Relaxed structures from a DFT study of these cases:
- an O vacancy with added N near the interface of amorphous Al2O3 on amorphous InGa3Zn2O8
- an O vacancy near the interface of amorphous Al2O3 on amorphous InGa3Zn2O8

They can include metastable forms and reference structures, such as a clean host or a free molecule. Learned potentials proposed many of the starting structures, and made any amorphous part.

A periodic cell (Al52Ga30In10NO157Zn20, charge +1), relaxed in r2SCAN:
270
Lattice="11 0 0 0 11 0 0 0 25.3497" pbc="T T T"
O 7.874 9.35 0.198
Ga 8.35 3.933 0.29
O 0.309 9.895 0.292
In 2.551 3.858 0.401
Zn 7.534 0.282 0.637
O 5.602 7.157 0.639
Zn 3.646 0.631 0.677
Ga 5.551 5.207 0.938
Ga 9.595 9.081 0.918
Ga 3.447 7.308 1.009
O 3.694 5.433 1.143
O 8.966 5.489 1.128
O 5.851 3.167 1.172
In 0.007 6.187 1.25
O 1.529 7.714 1.2
O 9.001 2.826 1.616
O 3.033 2.256 1.66
Zn 10.947 2.868 1.683
O 3.303 10.071 1.733
O 0.381 0.992 1.76
Zn 1.451 9.672 1.92
O 6.267 0.332 2.138
O 8.988 10.543 2.116
O 0.791 4.462 2.311
O 9.867 7.786 2.315
Ga 6.035 2.072 2.603
O 6.003 5.491 2.78
Zn 8.311 6.381 2.771
O 3.946 7.779 2.777
Ga 10.29 0.371 3.138
O 7.253 7.976 3.069
Zn 8.707 3.61 3.323
Ga 2.816 1.99 3.443
Ga 5.628 7.261 3.357
In 7.284 9.997 3.43
Ga 3.852 9.851 3.46
O 0.369 9.821 3.602
O 4.644 2.526 3.848
O 7.261 2.407 3.946
Zn 4.761 4.563 3.889
O 0.939 6.712 3.858
Ga 10.692 8.062 3.958
O 2.848 0.326 4.131
Ga 1.257 4.806 4.065
O 9.977 1.839 4.273
O 8.703 5.208 4.305
Zn 2.783 7.125 4.313
O 5.427 9.747 4.387
O 1.742 2.94 4.551
O 3.099 5.204 4.673
O 8.62 10.649 4.933
O 2.96 8.895 5.029
Zn 1.596 10.315 5.141
Ga 8.282 1.482 5.23
O 5.181 7.201 5.181
Ga 5.469 2.435 5.557
O 5.883 4.25 5.616
O 9.979 7.96 5.616
Zn 10.673 2.902 5.844
O 0.492 4.688 5.802
Ga 4.634 8.835 5.977
O 6.627 1.14 6.15
In 7.782 4.975 6.213
Zn 4.779 5.836 6.418
O 8.733 2.844 6.503
In 2.412 3.853 6.513
Zn 10.695 6.299 6.59
O 4.014 2.429 6.715
In 9.048 9.519 6.683
O 0.502 10.257 6.682
O 4.505 10.431 6.982
O 7.016 9.127 7.214
O 0.912 2.459 7.422
Ga 6.276 10.796 7.421
O 9.145 5.712 7.515
O 1.292 7.023 7.451
Zn 1.423 0.579 7.728
O 3.606 5.073 7.748
O 6.271 5.993 7.688
O 4.168 8.026 7.79
Ga 0.781 8.706 7.771
O 8.749 0.22 8.09
Ga 4.369 1.906 8.432
O 10.021 8.748 8.433
In 7.981 2.219 8.479
Ga 3.791 9.772 8.647
O 6.06 1.174 8.714
Zn 2.83 6.684 8.681
O 3.07 0.712 8.846
In 6.109 7.806 8.806
O 1.962 9.482 8.901
Ga 5.392 4.811 8.965
O 7.069 3.978 9.122
Ga 0.314 2.749 9.186
Zn 8.698 5.119 9.287
O 9.598 3.22 9.551
O 5.424 9.715 9.611
O 0.182 0.879 9.658
O 4.428 3.271 9.664
O 1.555 3.963 9.809
Ga 9.517 10.965 9.785
Ga 9.385 7.892 9.926
O 4.803 6.271 10.006
O 7.652 7.332 10.119
Zn 1.815 0.021 10.316
O 9.954 6.228 10.417
Zn 6.232 0.261 10.541
O 8.156 1.012 10.599
O 2.074 6.873 10.614
Ga 3 3.318 10.813
O 9.806 9.487 10.926
In 0.663 5.411 11.182
O 2.912 9.823 11.292
O 2.402 1.701 11.461
In 9.102 2.636 11.693
Ga 4.298 6.207 11.777
Ga 2.145 8.288 11.83
Zn 7.68 6.327 11.895
O 10.992 3.567 12.052
O 3.46 4.52 12.14
O 5.335 0.921 12.155
O 8.055 4.382 12.244
Zn 3.602 0.184 12.478
O 5.888 6.144 12.688
O 10.285 1.11 12.795
Ga 1.06 1.586 12.773
Ga 9.893 9.18 12.768
O 3.492 7.528 12.87
O 8.357 8.077 12.899
O 0.601 8.366 12.97
O 0.61 5.74 13.311
O 1.942 0.099 13.515
Ga 6.367 1.174 13.623
O 7.993 2.067 13.699
Zn 4.168 3.989 13.84
Al 0.223 4.109 13.799
O 1.448 2.839 14.017
Al 7.935 4.035 13.987
Ga 7.273 8.741 14.215
Al 0.625 7.153 14.328
O 6.742 10.462 14.283
O 9.671 10.068 14.356
O 9.639 3.96 14.537
Al 5.949 5.95 14.457
Ga 9.524 1.007 14.583
N 6.046 3.989 14.583
O 7.764 5.818 14.661
Al 3.694 7.594 14.674
O 4.16 5.836 14.906
O 5.783 7.75 14.926
O 3.371 9.345 15.126
Al 2.047 10.576 15.16
O 5.478 1.35 15.293
O 2.068 6.944 15.277
O 10.269 7.486 15.401
O 3.282 3.506 15.61
Al 1.554 2.567 15.821
O 0.861 4.372 15.847
Al 2.591 5.252 15.822
O 10.676 1.956 15.892
Al 8.714 6.683 15.878
O 8.092 8.434 15.971
Al 9.921 9.216 15.974
O 0.674 9.815 16.015
Al 6.594 0.137 16.058
O 8.416 0.37 16.07
O 2.45 1.038 16.067
Al 4.681 2.613 16.247
O 5.921 3.945 16.163
Al 10.034 3.73 16.315
O 8.302 3.089 16.694
O 5.717 9.798 16.707
Al 6.264 8.053 16.84
Al 4.046 9.42 16.774
O 9.195 5.312 16.888
Al 7.424 4.597 17.133
O 6.929 6.377 17.098
O 4.268 7.713 17.123
Al 8.359 1.52 17.398
O 2.683 5.377 17.577
Al 1.148 9.68 17.748
O 2.9 10.247 17.69
O 6.718 1.056 17.753
O 1.644 2.633 17.791
O 4.316 1.995 17.868
Al 2.69 1.063 18.038
O 10.227 9.207 18.05
O 10.437 3.548 18.16
Al 2.969 7.031 18.155
O 1.482 8.009 18.192
Al 1.343 4.395 18.356
O 0.883 0.27 18.516
O 6.839 8.42 18.514
O 9.452 1.022 18.627
Al 0.037 1.91 18.578
O 0.274 5.776 18.62
O 7.609 4.772 18.939
Al 9.59 5.092 18.875
Al 7.363 6.758 18.921
Al 5.623 1.646 19.011
O 9.108 6.896 19.045
Al 10.853 7.471 18.961
Al 9.582 10.382 19.331
O 4.648 9.24 19.645
Al 6.39 9.686 19.704
O 3.533 6.736 19.781
O 2.976 0.841 19.872
O 1.998 4.217 20.074
O 6.06 6.372 20.098
O 6.256 2.858 20.151
O 8.082 10.121 20.159
O 5.83 0.418 20.264
O 0.505 1.943 20.277
Al 1.191 0.208 20.423
Al 6.287 4.641 20.519
O 9.863 4.745 20.616
Al 4.912 7.715 20.621
O 2.083 9.595 20.579
Al 3.704 10.383 20.616
O 0.233 7.482 20.702
Al 3.042 5.437 20.836
O 10.569 10.393 20.754
Al 1.415 3.004 21.257
O 4.496 4.532 21.339
O 6.398 8.685 21.314
Al 6.754 1.654 21.521
Al 0.117 5.81 21.503
Al 1.781 8.101 21.558
O 1.874 6.199 21.921
O 3.674 8.139 21.904
Al 7.78 9.618 21.856
O 8.425 2.345 21.969
O 7.332 4.855 22.012
Al 9.016 4.194 22.078
O 1.163 0.405 22.247
O 2.776 2.489 22.318
O 0.429 3.936 22.366
O 4.023 10.915 22.387
O 7.04 0.087 22.624
Al 10.775 10.223 22.552
Al 4.27 3.368 22.653
O 9.223 9.081 22.716
O 5.743 2.413 22.803
O 9.881 5.963 22.807
Al 2.62 0.825 23.024
O 0.907 8.822 23.051
O 5.125 6.357 23.312
Al 6.702 5.747 23.411
Al 9.369 7.47 23.529
Al 4.287 7.843 23.496
Al 5.451 10.766 23.454
Al 8.867 1.779 23.597
O 10.132 0.56 23.902
O 9.365 3.6 23.968
O 7.677 7.128 23.966
O 5.502 9.089 24.035
Al 0.141 3.983 24.068
O 4.182 3.484 24.419
O 2.974 7.985 24.647
O 2.215 0.531 24.684
Al 5.8 2.538 24.733
O 7.605 1.885 24.841
O 6.75 4.595 24.811
Al 1.144 8.391 24.792
O 5.195 0.809 24.857
O 1.004 5.185 24.987
O 10.357 7.701 24.986
Al 6.673 8.177 25.026
O 0.649 2.615 25.087
Al 0.518 0.747 25.243

A periodic cell (Al52Ga30In10NO157Zn20, charge +3), relaxed in r2SCAN:
270
Lattice="11 0 0 0 11 0 0 0 25.3497" pbc="T T T"
Ga 8.283 3.912 0.246
O 7.869 9.38 0.202
O 0.304 9.894 0.292
In 2.528 3.844 0.366
O 5.495 7.088 0.386
Zn 7.537 0.325 0.635
Zn 3.674 0.652 0.699
Ga 5.524 5.202 0.904
Ga 9.584 9.096 0.93
Ga 3.402 7.26 1.006
O 8.885 5.486 1.075
O 5.906 3.229 1.151
O 3.664 5.393 1.175
O 1.505 7.7 1.222
In 10.947 6.177 1.268
O 8.972 2.839 1.602
O 3.057 2.289 1.656
Zn 10.914 2.874 1.686
O 3.305 10.096 1.745
O 0.396 1.007 1.762
Zn 1.462 9.672 1.908
O 6.264 0.372 2.132
O 8.988 10.566 2.109
O 0.706 4.476 2.348
O 9.829 7.787 2.331
Ga 6.038 2.112 2.579
O 5.997 5.546 2.731
Zn 8.247 6.415 2.704
O 3.949 7.778 2.739
O 7.178 8.034 2.891
Ga 10.302 0.377 3.122
Zn 8.671 3.687 3.267
Ga 2.812 2.015 3.43
Ga 5.614 7.292 3.368
In 7.278 10.022 3.402
Ga 3.861 9.901 3.462
O 0.363 9.821 3.586
O 4.644 2.564 3.816
Zn 4.735 4.597 3.818
O 7.253 2.457 3.934
O 0.923 6.73 3.885
Ga 10.672 8.07 3.958
O 2.855 0.363 4.148
Ga 1.246 4.831 4.07
O 9.991 1.836 4.253
O 8.691 5.279 4.256
Zn 2.768 7.153 4.261
O 5.434 9.777 4.391
O 1.745 2.965 4.546
O 3.103 5.238 4.658
O 8.591 10.672 4.923
O 2.968 8.911 5.003
Zn 1.585 10.318 5.102
Ga 8.3 1.522 5.182
O 5.23 7.238 5.183
Ga 5.493 2.487 5.507
O 5.888 4.299 5.56
O 9.991 7.991 5.633
Zn 10.706 2.895 5.787
O 0.503 4.696 5.818
Ga 4.625 8.855 5.962
O 6.656 1.214 6.157
In 7.789 5.031 6.154
O 8.75 2.9 6.447
Zn 4.782 5.838 6.366
In 2.423 3.853 6.495
Zn 10.705 6.31 6.572
O 4.042 2.44 6.682
In 9.059 9.56 6.664
O 0.513 10.276 6.662
O 4.51 10.457 6.983
O 7.034 9.153 7.22
O 0.918 2.416 7.372
Ga 6.293 10.822 7.351
O 9.128 5.777 7.485
O 1.263 7.037 7.499
Zn 1.53 0.576 7.642
O 3.622 5.078 7.716
O 6.28 5.998 7.653
O 4.177 8.046 7.754
Ga 0.775 8.734 7.751
O 8.763 0.262 8.065
Ga 4.407 1.893 8.384
In 7.961 2.241 8.367
O 10.023 8.841 8.459
Zn 2.864 6.708 8.612
Ga 3.813 9.774 8.644
O 6.081 1.147 8.703
In 6.123 7.81 8.766
O 3.081 0.747 8.861
Ga 5.396 4.817 8.909
O 1.979 9.511 8.86
Ga 0.281 2.705 9.109
O 7.067 3.974 9.125
Zn 8.694 5.121 9.22
O 9.57 3.203 9.484
O 4.454 3.265 9.617
O 0.149 0.891 9.723
O 1.532 3.935 9.698
O 5.399 9.667 9.654
Ga 9.514 10.925 9.751
O 4.799 6.284 9.941
Ga 9.392 7.881 9.892
O 7.66 7.31 10.093
Zn 1.776 0.007 10.27
O 9.972 6.219 10.379
Zn 6.253 0.215 10.501
O 8.159 0.937 10.639
O 2.14 6.885 10.61
Ga 2.978 3.287 10.672
O 9.797 9.454 10.94
In 0.716 5.421 11.059
O 2.86 9.828 11.28
O 2.42 1.733 11.49
In 9.075 2.617 11.573
Ga 4.221 6.226 11.677
Zn 7.639 6.287 11.817
Ga 2.115 8.296 11.837
O 10.986 3.573 11.913
O 3.325 4.556 11.992
O 5.332 0.889 12.12
O 8.127 4.375 12.276
Zn 3.583 0.183 12.414
O 5.831 6.052 12.582
Ga 1.075 1.598 12.772
Ga 9.865 9.099 12.758
O 10.283 1.254 12.862
O 3.476 7.525 12.859
O 8.319 8.011 12.917
O 0.591 8.326 12.997
O 0.659 5.716 13.283
O 1.888 0.082 13.478
Ga 6.39 1.114 13.552
Al 0.142 4.104 13.581
O 7.952 2.105 13.732
Zn 3.301 4.008 13.762
O 1.469 2.979 14.008
Al 8.086 3.979 13.994
Ga 7.243 8.727 14.209
Al 5.835 5.996 14.318
Al 0.609 7.104 14.347
O 9.681 10.054 14.312
O 6.766 10.464 14.287
Ga 9.55 0.983 14.588
O 9.743 4.004 14.587
O 7.684 5.804 14.611
Al 3.643 7.573 14.647
O 4.107 5.763 14.815
O 5.731 7.725 14.892
N 6.444 4.248 15.022
O 3.339 9.307 15.133
Al 2.037 10.545 15.123
O 5.531 1.434 15.243
O 2.055 6.901 15.314
O 10.231 7.471 15.395
O 3.334 3.515 15.65
O 2.63 1.115 15.77
O 10.747 1.95 15.863
Al 1.51 2.564 15.884
Al 8.658 6.685 15.944
O 8.061 8.447 15.949
Al 9.908 9.225 15.948
Al 2.652 5.28 15.981
O 0.653 9.875 16.034
Al 6.627 0.155 16.05
O 8.478 0.345 16.068
Al 4.144 2.014 16.141
O 6.072 4.205 16.244
O 0.972 4.33 16.19
Al 10.117 3.731 16.383
O 8.39 3.059 16.736
O 5.699 9.814 16.66
Al 4.032 9.407 16.786
O 9.255 5.296 16.872
Al 6.261 8.062 16.88
O 7.061 6.393 17.11
O 4.313 7.715 17.176
Al 7.601 4.571 17.281
Al 8.409 1.48 17.419
O 2.858 10.328 17.593
O 6.748 1.065 17.689
O 2.81 5.399 17.708
O 1.697 2.475 17.84
Al 1.13 9.663 17.779
O 4.272 1.756 17.891
O 10.269 9.179 18.088
O 10.486 3.508 18.234
O 1.551 8.003 18.212
Al 1.368 4.375 18.308
Al 3.066 7.06 18.309
Al 2.691 0.966 18.398
O 6.855 8.439 18.521
O 0.896 0.219 18.637
O 0.312 5.76 18.62
O 9.478 0.973 18.657
Al 0.051 1.87 18.692
Al 5.675 1.603 18.98
O 7.723 4.766 19.019
Al 9.663 5.086 18.986
Al 7.421 6.801 18.968
Al 10.911 7.446 18.998
O 9.161 6.888 19.069
Al 9.596 10.33 19.388
O 4.653 9.176 19.751
Al 6.375 9.649 19.776
O 3.576 6.752 19.947
O 2.986 0.664 20.105
O 6.243 2.87 20.087
O 1.999 4.191 20.075
O 6.1 6.354 20.075
O 5.986 0.428 20.242
O 8.104 10.024 20.18
O 0.53 1.894 20.376
Al 1.161 0.132 20.55
Al 6.283 4.627 20.518
O 1.934 9.475 20.551
O 9.91 4.709 20.694
O 0.224 7.391 20.747
Al 3.043 5.394 20.88
Al 4.997 7.612 20.891
Al 3.597 10.079 20.857
O 10.515 10.403 20.853
Al 1.425 3.014 21.295
O 4.501 4.479 21.341
O 6.431 8.686 21.394
Al 6.774 1.642 21.478
Al 0.15 5.757 21.607
Al 1.717 8.048 21.618
O 8.417 2.358 21.939
Al 7.817 9.624 21.899
O 7.31 4.868 22.001
O 1.924 6.198 21.99
O 3.603 8.408 21.962
Al 8.968 4.197 22.112
O 1.189 0.287 22.347
O 2.763 2.451 22.334
O 0.524 3.987 22.42
O 4.055 10.931 22.471
Al 4.268 3.298 22.624
Al 10.745 10.185 22.644
O 7.108 0.113 22.66
O 5.745 2.365 22.774
O 5.175 6.64 22.794
O 9.22 9.061 22.785
O 9.875 5.936 22.872
Al 2.635 0.812 23.075
O 0.853 8.751 23.095
Al 6.629 5.829 23.329
Al 4.278 7.979 23.526
Al 5.501 10.848 23.494
Al 8.841 1.756 23.564
Al 9.35 7.447 23.574
O 10.114 0.561 23.923
O 9.352 3.588 23.936
O 7.638 7.145 23.963
Al 0.11 4.01 24.094
O 5.504 9.173 24.09
O 4.184 3.526 24.379
O 2.226 0.567 24.738
Al 5.81 2.602 24.706
O 6.66 4.621 24.698
O 2.947 7.944 24.652
O 7.606 1.944 24.833
Al 1.114 8.354 24.825
O 5.225 0.878 24.898
O 0.979 5.203 25.02
O 10.321 7.689 25.037
Al 6.672 8.215 25.032
O 0.633 2.633 25.094
Al 0.519 0.759 25.256

A periodic cell (Al52Ga30In10NO157Zn20, charge +3, net moment 2 μB), relaxed in r2SCAN:
270
Lattice="11 0 0 0 11 0 0 0 25.3497" pbc="T T T"
O 7.87 9.39 0.208
Ga 8.299 3.936 0.263
O 0.308 9.912 0.3
In 2.545 3.864 0.375
O 5.527 7.122 0.449
Zn 7.504 0.323 0.624
Zn 3.664 0.65 0.681
Ga 5.54 5.221 0.926
Ga 9.592 9.109 0.924
Ga 3.427 7.292 1.009
O 8.907 5.507 1.094
O 5.907 3.23 1.165
O 3.679 5.42 1.173
In 10.967 6.199 1.245
O 1.52 7.719 1.215
O 3.062 2.288 1.65
O 8.981 2.86 1.619
Zn 10.925 2.897 1.677
O 3.312 10.097 1.743
O 0.4 1.028 1.762
Zn 1.467 9.674 1.911
O 6.263 0.379 2.145
O 8.993 10.571 2.119
O 0.73 4.498 2.337
O 9.849 7.8 2.324
Ga 6.038 2.121 2.598
Zn 8.278 6.406 2.737
O 6.003 5.543 2.76
O 3.964 7.79 2.761
O 7.218 8.02 2.967
Ga 10.305 0.399 3.116
Zn 8.68 3.667 3.303
Ga 2.817 2.024 3.426
Ga 5.631 7.295 3.39
In 7.29 10.026 3.401
Ga 3.88 9.892 3.459
O 0.371 9.842 3.591
O 4.641 2.579 3.835
Zn 4.749 4.61 3.865
O 0.935 6.748 3.903
O 7.244 2.453 3.969
Ga 10.684 8.089 3.953
O 2.889 0.37 4.142
Ga 1.249 4.844 4.066
O 9.965 1.842 4.265
O 8.694 5.259 4.3
Zn 2.784 7.159 4.286
O 5.45 9.763 4.394
O 1.739 2.969 4.54
O 3.099 5.239 4.688
O 8.576 10.673 4.948
O 2.99 8.916 5.026
Zn 1.616 10.331 5.087
Ga 8.281 1.516 5.225
O 5.226 7.218 5.208
Ga 5.474 2.477 5.535
O 5.878 4.291 5.615
O 9.992 8.002 5.63
Zn 10.697 2.901 5.773
O 0.488 4.704 5.81
Ga 4.662 8.853 5.975
O 6.634 1.208 6.197
In 7.788 4.999 6.2
Zn 4.791 5.845 6.431
O 8.745 2.884 6.502
In 2.413 3.876 6.497
Zn 10.672 6.31 6.551
O 4.011 2.442 6.706
In 9.001 9.524 6.661
O 0.562 10.312 6.657
O 4.516 10.437 7.007
O 6.988 9.115 7.217
O 0.895 2.432 7.357
Ga 6.3 10.812 7.41
O 9.122 5.782 7.532
O 1.218 7.058 7.475
Zn 1.567 0.622 7.6
O 6.273 5.98 7.727
Ga 0.791 8.775 7.717
O 3.595 5.088 7.767
O 4.183 8.012 7.79
O 8.667 0.218 8.078
Ga 4.38 1.888 8.409
In 7.931 2.219 8.435
O 10.046 8.894 8.447
Zn 2.796 6.73 8.561
O 6.042 1.146 8.746
Ga 3.813 9.747 8.657
In 6.123 7.794 8.828
O 3.057 0.718 8.852
O 1.996 9.419 8.912
Ga 5.39 4.799 8.988
Ga 0.216 2.663 9.082
O 7.049 3.952 9.172
Zn 8.695 5.088 9.256
O 9.545 3.197 9.558
O 0.113 0.851 9.678
O 4.386 3.254 9.657
O 1.427 3.898 9.709
O 5.402 9.66 9.663
Ga 9.478 10.909 9.754
Ga 9.47 7.909 9.862
O 4.905 6.239 10.088
O 7.726 7.396 10.111
Zn 1.747 10.95 10.26
O 9.997 6.249 10.461
Zn 6.211 0.215 10.553
O 8.14 0.946 10.633
Ga 2.866 3.197 10.656
O 2.172 6.807 10.672
O 9.82 9.461 10.97
In 0.682 5.287 11.188
O 2.849 9.802 11.319
O 2.323 1.635 11.444
Ga 3.857 6.107 11.562
In 9.064 2.582 11.673
Zn 8.128 6.419 11.795
Ga 2.143 8.278 11.892
O 2.957 4.503 11.986
O 5.252 0.869 12.13
O 0.001 3.42 12.127
O 8.289 4.579 12.171
Zn 3.52 0.172 12.482
O 5.532 5.126 12.552
Ga 0.976 1.59 12.755
Ga 9.892 9.151 12.803
O 10.19 1.088 12.94
O 3.562 7.433 12.852
O 8.342 8.025 12.988
O 0.598 8.31 12.993
N 5.424 4.077 13.216
O 0.58 5.685 13.287
O 1.857 0.095 13.537
Ga 6.306 1.232 13.546
O 7.755 2.355 13.518
Zn 3.44 3.708 13.712
Al 8.06 4.117 13.843
Al 0.261 4.073 13.87
O 1.586 2.826 14.008
Al 0.629 7.08 14.327
Ga 7.194 8.746 14.253
O 6.725 10.511 14.25
O 9.719 9.952 14.449
O 9.658 3.986 14.573
Al 3.768 7.521 14.649
Ga 9.698 0.849 14.732
O 7.498 5.557 14.756
O 5.762 7.681 14.974
O 4.169 5.769 15.052
O 3.393 9.29 15.093
O 2.094 6.9 15.234
Al 2.052 10.523 15.169
O 5.545 1.558 15.26
O 10.239 7.346 15.38
Al 5.854 5.779 15.549
O 3.294 3.493 15.676
O 0.88 4.349 15.814
Al 8.65 6.581 15.828
O 10.749 1.956 15.893
Al 1.602 2.533 15.895
Al 2.588 5.263 15.915
Al 6.56 0.238 16.015
O 8.384 0.447 16.012
O 8.086 8.361 15.968
Al 9.998 9.053 16.04
O 0.72 9.709 16.044
O 2.437 0.979 16.087
Al 4.775 2.76 16.354
Al 10.025 3.715 16.359
O 5.867 4.16 16.492
O 8.319 3.041 16.741
Al 4.067 9.384 16.743
O 5.731 9.844 16.656
O 9.142 5.285 16.905
Al 6.343 8.166 16.909
O 6.853 6.387 17.053
O 4.338 7.709 17.199
Al 7.453 4.489 17.276
Al 8.347 1.479 17.438
O 6.692 1.066 17.731
O 2.715 5.39 17.658
O 2.943 10.196 17.692
O 1.669 2.632 17.822
Al 1.206 9.638 17.796
O 4.317 1.973 17.884
O 10.257 9.156 18.049
Al 2.728 1.007 18.076
O 10.428 3.516 18.179
O 1.524 7.959 18.222
Al 3.054 7.044 18.278
Al 1.39 4.383 18.438
O 0.919 0.258 18.506
O 6.916 8.446 18.548
O 9.48 0.959 18.607
Al 0.054 1.886 18.597
O 0.277 5.737 18.598
Al 9.614 5.078 18.937
Al 5.613 1.621 19.04
O 7.656 4.809 19.009
Al 7.397 6.779 18.996
Al 10.895 7.426 18.988
O 9.138 6.887 19.055
Al 9.6 10.331 19.35
O 4.699 9.181 19.738
Al 6.409 9.67 19.79
O 3.023 0.729 19.905
O 3.565 6.747 19.922
O 6.259 2.874 20.129
O 2.002 4.233 20.142
O 6.081 6.377 20.109
O 8.123 10.075 20.194
O 5.963 0.43 20.282
O 0.538 1.931 20.287
Al 1.212 0.19 20.428
Al 6.275 4.641 20.539
O 1.989 9.528 20.503
O 9.898 4.73 20.662
O 0.245 7.413 20.727
Al 3.639 10.197 20.725
O 10.576 10.405 20.77
Al 3.058 5.431 20.931
Al 4.983 7.663 20.854
Al 1.414 2.993 21.296
O 4.511 4.498 21.362
O 6.455 8.695 21.398
Al 6.793 1.66 21.5
Al 0.153 5.775 21.583
Al 1.75 8.094 21.585
O 3.616 8.391 21.939
Al 7.831 9.643 21.907
O 8.438 2.372 21.955
O 7.322 4.878 22.013
O 1.915 6.228 22.012
Al 8.991 4.215 22.105
O 1.202 0.366 22.247
O 2.775 2.47 22.328
O 0.486 3.97 22.405
O 4.058 10.954 22.411
Al 4.28 3.31 22.638
Al 10.788 10.229 22.57
O 7.116 0.124 22.67
O 5.757 2.377 22.794
O 9.881 5.957 22.848
O 9.259 9.089 22.755
O 5.175 6.62 22.871
Al 2.638 0.818 23.041
O 0.898 8.821 23.069
Al 6.651 5.837 23.346
Al 4.275 7.986 23.507
Al 5.492 10.855 23.466
Al 8.861 1.777 23.58
Al 9.367 7.474 23.551
O 10.149 0.584 23.895
O 9.359 3.61 23.959
O 7.657 7.169 23.959
Al 0.123 4.008 24.091
O 5.5 9.184 24.078
O 4.193 3.526 24.393
O 2.223 0.548 24.7
Al 5.816 2.599 24.721
O 6.68 4.644 24.73
O 2.961 7.976 24.654
O 7.616 1.947 24.844
Al 1.133 8.393 24.805
O 5.226 0.87 24.89
O 0.993 5.206 25.007
O 10.345 7.713 25.011
Al 6.673 8.228 25.021
O 0.653 2.638 25.094
Al 0.526 0.767 25.248
